Relaxed surfaces of VAl2O4 (P4122)

Miller indices refer to the conventional cell with roughly a = 5.8 Å, c = 8.0 Å. A slab's termination, or an adsorbate's site, needn't be the most stable one. Unless it was free, the lattice is the bulk crystal's, which may come from another functional.

A (110) slab (24 Al, 48 O and 12 V atoms, net moment 1 μB), relaxed in r2SCAN:
84
Lattice="7.9751 0 0 0 8.1701 0 0 0 27.0086" pbc="T T F"
Al 6.984 0.001 7.134
O 6.102 1.175 8.306
O 7.824 6.982 8.308
O 2.045 1.061 8.411
V 1.95 7.207 8.449
O 3.987 7.161 8.412
V 4 0.958 8.477
O 7.878 3.221 8.476
O 6.069 4.935 8.474
O 4.257 2.876 8.602
Al 6.051 3.079 8.593
Al 7.901 5.081 8.591
O 1.719 5.271 8.592
Al 1.043 2.157 9.357
Al 4.945 6.022 9.353
V 6.009 0.94 10.378
Al 3.989 3.041 10.414
O 2.092 3.205 10.416
O 3.893 4.969 10.408
Al 1.995 5.135 10.401
V 7.947 7.228 10.375
O 0.108 1.119 10.544
O 3.926 1.107 10.505
O 5.93 3.055 10.461
O 0.049 5.114 10.459
O 2.059 7.065 10.496
O 5.873 7.052 10.55
Al 6.979 4.085 11.468
Al 2.989 8.167 11.534
O 4.074 2.972 12.368
O 1.909 5.201 12.364
O 6.073 0.888 12.497
Al 0.01 1.045 12.453
O 7.902 2.939 12.456
V 2.009 3.13 12.509
V 3.972 5.043 12.507
O 6.056 5.23 12.456
Al 5.975 7.123 12.452
O 7.887 7.282 12.498
O 1.912 1.002 12.605
O 4.071 7.169 12.606
Al 4.986 1.946 13.505
Al 0.998 6.224 13.503
O 0.083 1.001 14.402
O 5.9 7.168 14.404
O 3.899 0.888 14.511
V 7.96 3.127 14.502
V 5.997 5.04 14.5
O 2.086 7.282 14.511
Al 1.987 1.047 14.556
O 2.068 2.94 14.553
O 5.896 2.969 14.644
O 0.087 5.198 14.641
O 3.914 5.231 14.553
Al 3.997 7.125 14.556
Al 6.977 0.003 15.474
Al 2.991 4.085 15.541
O 1.885 1.119 16.458
O 6.047 1.105 16.513
O 4.037 3.056 16.549
O 1.943 5.116 16.547
O 4.096 7.051 16.465
O 7.914 7.063 16.503
V 3.959 0.942 16.634
Al 5.983 3.035 16.608
O 7.881 3.202 16.6
O 6.079 4.965 16.593
Al 0.002 5.129 16.595
V 2.022 7.23 16.631
Al 0.957 2.148 17.656
Al 5.031 6.013 17.652
O 5.707 2.899 18.416
Al 3.913 3.089 18.418
Al 2.063 5.091 18.416
O 0.269 5.294 18.406
O 2.081 3.235 18.534
O 3.89 4.949 18.532
V 0.012 7.212 18.532
O -0.001 1.009 18.597
V 5.938 0.963 18.559
O 6.033 7.11 18.598
O 3.836 1.189 18.7
O 2.114 6.995 18.703
Al 2.996 8.169 19.875

A (110) slab (24 Al, 48 O and 12 V atoms), relaxed in r2SCAN:
84
Lattice="7.9751 0 0 0 8.1701 0 0 0 26.6218" pbc="T T F"
Al 2.991 0.001 7.169
O 0.094 2.716 8.082
O 5.888 5.455 8.082
O 3.951 3.069 8.242
O 2.031 5.102 8.243
O 6.08 0.879 8.285
V 1.906 3.156 8.279
V 4.076 5.014 8.279
O 7.876 7.292 8.284
Al 7.95 0.949 8.379
O 1.913 1.006 8.389
O 4.068 7.164 8.389
Al 6.006 7.221 8.379
Al 4.972 1.973 9.186
Al 1.009 6.198 9.186
V -0.001 3.112 10.129
V 5.982 5.058 10.129
O 0.102 0.998 10.233
O 5.879 7.172 10.233
O 3.908 0.903 10.251
Al 2.021 1.032 10.286
O 2.076 2.958 10.294
O 5.901 2.996 10.339
O 0.08 5.174 10.339
O 3.905 5.212 10.294
Al 3.96 7.138 10.286
O 2.073 7.267 10.251
Al 6.978 0 11.246
Al 2.99 4.085 11.341
O 1.91 1.126 12.19
O 6.082 1.164 12.22
Al 5.98 3.048 12.248
Al 0.001 5.123 12.248
O 4.071 7.044 12.19
O 7.874 7.006 12.22
O 7.89 3.201 12.277
O 6.066 4.969 12.277
V 3.995 0.962 12.353
O 4.074 3.098 12.411
O 1.908 5.072 12.411
V 1.986 7.208 12.353
Al 0.997 2.155 13.311
Al 4.984 6.016 13.311
O 5.895 3.098 14.211
O 0.086 5.072 14.211
V 5.973 0.962 14.269
O 2.078 3.201 14.345
O 3.903 4.969 14.345
V 0.008 7.208 14.269
O 0.083 1.126 14.432
O 3.887 1.165 14.402
Al 3.989 3.048 14.373
Al 1.992 5.122 14.373
O 2.094 7.006 14.402
O 5.898 7.044 14.432
Al 6.978 4.085 15.281
Al 2.991 0 15.376
Al 7.947 1.032 16.336
O 4.068 2.996 16.283
O 7.893 2.958 16.328
O 1.913 5.174 16.282
O 6.064 5.213 16.328
Al 6.009 7.138 16.336
O 6.06 0.904 16.371
O 1.892 0.998 16.389
O 4.09 7.172 16.389
O 7.896 7.267 16.371
V 1.994 3.112 16.493
V 3.987 5.058 16.493
Al 4.996 1.972 17.436
Al 0.985 6.198 17.436
Al 2.019 0.949 18.242
O 0.081 1.006 18.233
Al 3.962 7.221 18.242
O 5.901 7.164 18.232
O 3.888 0.879 18.337
V 0.088 3.156 18.343
V 5.893 5.014 18.343
O 2.093 7.292 18.337
O 6.018 3.068 18.379
O 7.938 5.101 18.379
O 1.9 2.716 18.539
O 4.081 5.455 18.539
Al 6.978 8.169 19.453

A (001) slab (16 Al, 32 O and 8 V atoms, net moment 0.5 μB), relaxed in r2SCAN with the first 21 atoms held:
56
Lattice="5.7772 0 0 0 5.7772 0 0 0 29.6189" pbc="T T F"
O 4.19 0.022 12.159
O 1.551 2.81 12.175
V 0 1.356 12.264
Al 2.889 1.406 12.264
O 1.587 0.022 12.37
O 4.226 2.81 12.354
Al 1.513 4.264 13.261
O 2.967 1.551 14.169
O 5.756 4.19 14.153
V 4.421 0 14.258
Al 4.371 2.889 14.258
O 2.967 4.226 14.347
O 5.756 1.587 14.364
Al 1.513 1.513 15.255
O 1.587 5.756 16.146
O 4.226 2.967 16.163
O 1.551 2.967 16.341
V 0 4.421 16.252
Al 2.889 4.371 16.252
O 4.19 5.756 16.358
Al 4.264 1.513 17.249
Al 1.436 1.497 7.137
O 1.607 5.683 8.179
O 4.2 3.045 8.27
V 5.751 4.394 8.27
O 1.553 3.016 8.384
Al 2.952 4.369 8.445
O 4.217 5.709 8.39
Al 4.25 1.516 9.192
O 0.009 1.572 10.163
V 1.352 0.008 10.273
Al 1.402 2.868 10.258
O 2.782 4.246 10.281
O 2.802 1.538 10.357
O 0.029 4.197 10.355
Al 4.279 4.263 11.273
O 2.808 4.238 18.142
O 0.027 1.575 18.158
V 1.365 5.775 18.241
O 2.794 1.542 18.324
Al 1.414 2.894 18.267
O 0.032 4.204 18.315
Al 4.273 4.279 19.208
O 4.208 0.032 20.108
O 1.525 2.813 20.162
O 4.261 2.796 20.185
O 1.541 0.011 20.33
V 0.004 1.361 20.261
Al 2.846 1.41 20.275
Al 1.504 4.258 21.361
Al 4.337 2.937 22.049
V 4.425 0.064 22.141
O 3.123 1.506 22.057
O 5.675 4.257 22.123
O 5.575 1.568 22.249
O 3.063 4.254 22.221

A (103) slab (40 Al, 80 O and 20 V atoms, net moment 1 μB), relaxed in r2SCAN with the first 47 atoms held:
140
Lattice="5.7772 0 0 0 19.0783 0 0 0 26.1566" pbc="T T F"
O 4.19 4.142 10.923
O 4.226 13.741 10.914
O 5.756 8.763 10.992
O 1.587 4.231 11.115
O 1.551 13.815 11.076
O 2.81 18.61 11.064
O 2.967 8.877 11.154
Al 4.371 7.625 11.632
V 1.356 17.164 11.632
O 2.967 6.372 12.11
O 1.587 11.018 12.148
O 1.551 1.434 12.187
O 2.81 15.718 12.199
O 4.226 1.509 12.349
O 5.756 6.487 12.272
O 4.19 11.107 12.34
O 0.022 15.766 12.391
Al 4.264 12.873 12.509
Al 1.513 3.21 12.566
V 4.421 5.001 12.839
Al 2.889 9.805 12.823
V 0 9.85 12.802
Al 1.406 14.54 12.839
V 0 0.151 12.876
Al 2.889 0.196 12.855
Al 1.513 6.791 13.113
Al 4.264 16.206 13.17
O 4.226 8.492 13.329
O 0.022 13.313 13.287
O 4.19 17.973 13.338
O 5.756 3.514 13.407
O 1.551 8.567 13.491
O 2.81 13.362 13.479
O 1.587 18.061 13.53
O 2.967 3.629 13.569
Al 4.371 2.376 14.047
V 1.356 11.916 14.047
O 2.967 1.124 14.525
O 1.587 5.77 14.563
O 2.81 10.469 14.614
O 1.551 15.264 14.602
O 5.756 1.239 14.687
O 4.19 5.859 14.755
O 0.022 10.518 14.806
O 4.226 15.339 14.764
Al 4.264 7.625 14.924
Al 1.513 17.04 14.981
O 2.905 16.687 7.326
O 1.618 2.169 7.443
O 2.829 6.953 7.367
O 0.05 16.82 7.449
O 5.736 7.39 7.503
O 1.504 11.836 7.471
O 4.301 2.456 7.562
O 4.216 11.805 7.666
V 4.396 15.835 7.871
V 0.05 1.233 8.006
Al 4.346 4.128 7.996
Al 1.294 6.428 7.956
Al 1.447 13.458 8.04
V 5.725 10.599 8.106
Al 2.976 1.257 8.157
Al 4.193 7.591 8.202
Al 2.824 10.741 8.198
Al 1.533 17.214 8.238
O 0.14 4.833 8.304
O 4.119 9.395 8.499
O 5.66 14.112 8.479
O 4.238 0.042 8.568
O 2.874 4.664 8.718
O 2.95 14.144 8.685
O 1.552 19.005 8.675
O 1.544 9.574 8.759
Al 4.337 12.876 9.14
V 1.382 3.348 9.166
O 1.537 6.714 9.791
O 2.954 11.671 9.816
O 5.768 11.781 9.825
O 1.586 16.252 9.79
O 2.785 1.922 9.875
O 4.23 6.751 9.936
O 4.2 16.345 9.854
O 0.033 1.93 9.951
Al 4.261 18.143 10.036
Al 1.508 8.494 10.129
Al 1.408 0.679 10.432
V 0.012 5.424 10.42
Al 2.889 5.474 10.403
V 4.418 10.251 10.428
Al 2.896 15.062 10.399
V 5.773 15.103 10.395
Al 4.277 2.375 10.78
Al 1.489 12.04 10.751
O 0.009 18.551 10.89
Al 2.888 4.559 15.239
V 5.768 4.602 15.226
V 4.428 18.841 15.246
Al 1.394 9.307 15.266
V 0.019 13.98 15.306
Al 2.888 14.038 15.304
Al 1.512 1.519 15.515
Al 4.259 10.979 15.553
O 4.217 3.24 15.767
O 1.523 3.289 15.845
O 0.009 8.099 15.755
O 2.762 8.074 15.798
O 4.207 12.745 15.784
O 0.006 17.397 15.829
O 2.996 17.45 15.857
O 1.601 12.807 15.96
V 1.333 6.642 16.479
Al 4.41 16.192 16.505
O 1.569 0.49 16.997
O 1.57 10.018 17.04
O 3.003 14.96 16.97
O 2.749 5.19 17.051
O 4.201 10.009 17.066
O 5.769 15.045 17.116
O 4.139 0.607 17.258
O 0.053 5.221 17.288
Al 4.201 2.404 17.42
Al 2.927 8.664 17.537
Al 1.583 11.798 17.486
Al 2.875 18.247 17.48
Al 1.377 3.93 17.568
V 4.43 13.537 17.721
V 5.767 18.386 17.705
V 0.017 8.731 17.788
O 4.228 7.501 18.013
Al 1.536 15.446 18.028
O 4.278 17.237 18.025
Al 4.239 5.753 18.051
O 0.003 2.79 18.168
O 1.552 7.743 18.233
O 0.021 12.095 18.24
O 1.588 17.223 18.202
O 2.673 2.816 18.27
O 3.086 12.057 18.386
Al 4.49 10.954 18.655
V 1.265 1.469 18.767

A (211) slab (40 Al, 80 O and 20 V atoms, net moment 0.3 μB), relaxed in r2SCAN with the first 45 atoms held:
140
Lattice="9.8477 0 0 -3.0693 10.9969 0 0 0 26.4216" pbc="T T F"
O 5.861 4.137 11.069
O 0.769 3.917 11.154
O 0.073 6.836 11.242
O 4.95 6.786 11.23
O 4.022 9.59 11.163
Al 6.538 5.813 11.66
V 8.073 0.381 11.768
O 8.919 2.229 12.196
O 6.717 10.224 12.209
O 1.813 10.29 12.211
O 8.127 4.993 12.337
O 7.395 7.428 12.313
O 3.827 2.055 12.354
O 3.156 4.981 12.387
O 2.597 7.658 12.357
Al 0.08 9.85 12.527
Al 1.535 4.329 12.702
V 4.844 3.797 12.847
V 5.663 1.155 12.884
Al -0.825 6.619 12.906
Al 4.054 6.566 12.938
V 0.636 1.033 12.959
Al 3.309 9.362 12.955
Al 6.538 8.761 13.2
Al 8.153 3.428 13.258
O 5.682 5.674 13.397
O -0.098 8.309 13.391
O 2.472 0.156 13.526
O 4.805 8.28 13.452
O 0.633 5.609 13.621
O 4.158 10.933 13.612
O 1.561 2.805 13.688
O 6.531 2.855 13.7
Al 3.149 1.832 14.118
V 1.615 7.397 14.226
O 3.327 6.243 14.667
O -1.576 6.309 14.669
O 2.46 9.245 14.654
O -0.233 1 14.845
O 4.738 1.012 14.795
O 4.006 3.447 14.771
O -0.792 3.677 14.814
O 7.216 9.07 14.812
Al 6.539 5.869 14.985
Al 7.993 0.349 15.16
O 8.327 1.824 7.406
O 7.361 4.493 7.43
O 1.863 7.232 7.401
O 6.736 7.251 7.374
O 5.845 10.046 7.437
O 3.221 1.933 7.49
O 2.681 4.654 7.641
O 0.935 10.176 7.574
Al 0.269 6.827 7.91
V 7.146 8.886 7.91
V 2.633 9.072 7.947
V 4.831 0.813 7.991
Al 8.58 3.437 7.977
Al 1.685 1.391 8.078
Al 3.978 3.536 8.184
Al 6.548 5.748 8.233
Al 3.252 6.306 8.202
Al 8.19 0.365 8.282
O -0.105 5.195 8.373
O 4.822 5.264 8.536
O -0.662 8.18 8.533
O 5.483 2.616 8.591
O 0.63 2.621 8.715
O 4.082 7.855 8.713
O -1.528 10.745 8.705
O 3.4 10.872 8.741
Al 0.087 9.809 9.143
V 1.548 4.359 9.281
O 8.219 3.248 9.796
O 4.012 0.45 9.855
O 9.052 0.622 9.928
O 3.201 3.225 9.853
O 7.221 6.05 9.926
O 2.395 6.155 9.857
O 6.576 8.936 9.875
O 1.67 8.968 9.861
Al 6.472 2.823 10.045
Al 4.916 8.293 10.185
V -0.813 5.127 10.389
V -1.605 7.766 10.384
Al 2.575 10.597 10.447
Al -0.118 2.336 10.488
V 4.043 5.015 10.53
Al -2.425 10.529 10.462
Al 3.136 1.74 10.79
Al 1.693 7.433 10.838
O 6.361 1.277 10.943
O -0.769 9.666 10.912
O 1.412 1.247 10.968
V -0.781 8.176 15.326
V -1.625 10.825 15.294
Al 0.668 2.575 15.428
Al 5.61 2.643 15.398
Al -0.045 5.376 15.402
V 4.019 8.038 15.445
Al 3.14 4.769 15.61
Al 1.716 10.458 15.695
O 2.293 1.684 15.878
O 1.414 4.302 15.941
O 6.334 4.335 15.938
O 7.075 1.625 16.032
O 0.782 6.97 16.085
O 5.884 7.135 16.053
O 4.964 9.815 16.05
O 0.088 9.898 16.055
Al 6.538 8.878 16.626
V 8.065 3.385 16.71
O -0.064 2.289 17.143
O 3.949 5.123 17.111
O -0.892 5.234 17.082
O 4.861 2.302 17.176
O -1.672 8.095 17.262
O -2.384 10.453 17.252
O 2.613 10.655 17.264
Al 3.132 1.854 17.537
O 3.201 8.049 17.45
Al 1.548 7.377 17.698
Al -0.682 9.72 17.701
Al 4.196 9.672 17.744
Al 6.461 1.352 17.815
Al 7.959 6.452 17.787
V 0.673 4.078 17.946
V 4.913 6.809 17.911
V 5.667 4.19 17.966
Al -0.209 0.798 18.196
O 5.597 8.646 18.187
O 7.914 0.311 18.259
O 3.055 0.281 18.352
O 7.032 2.942 18.424
O 2.454 3.198 18.448
O 0.607 8.694 18.484
O 1.679 5.833 18.568
O 6.585 5.894 18.566
Al 3.16 4.818 18.734
V 1.627 10.377 19.111
